Relaxed crystal structures

Hf2Nb5Te2 (I4/mmm), relaxed in r2SCAN+rVV10:
{"group": "I4/mmm", "cell": {"a": 3.515, "c": 30.915}, "sites": [["Nb", "2a", 0, 0, 0], ["Nb", "4e", 0, 0, 0.4497], ["Nb", "4e", 0, 0, 0.0993], ["Hf", "4e", 0, 0, 0.3477], ["Te", "4e", 0, 0, 0.1993]]}

HfOsAs (P31m), relaxed in r2SCAN+rVV10:
{"group": "P31m", "cell": {"a": 6.52, "c": 3.948}, "sites": [["Hf", "3c", 0.5801, 0, 0.5], ["Os", "3c", 0.2468, 0, 0.0372], ["As", "2b", "1/3", "2/3", -0.0056], ["As", "1a", 0, 0, 0.5354]]}

Ge2AsTe (R-3m), relaxed in r2SCAN+rVV10:
{"group": "R-3m", "cell": {"a": 3.94, "c": 19.84}, "sites": [["Ge", "6c", 0, 0, 0.2599], ["As", "3a", 0, 0, 0], ["Te", "3b", 0, 0, 0.5]]}
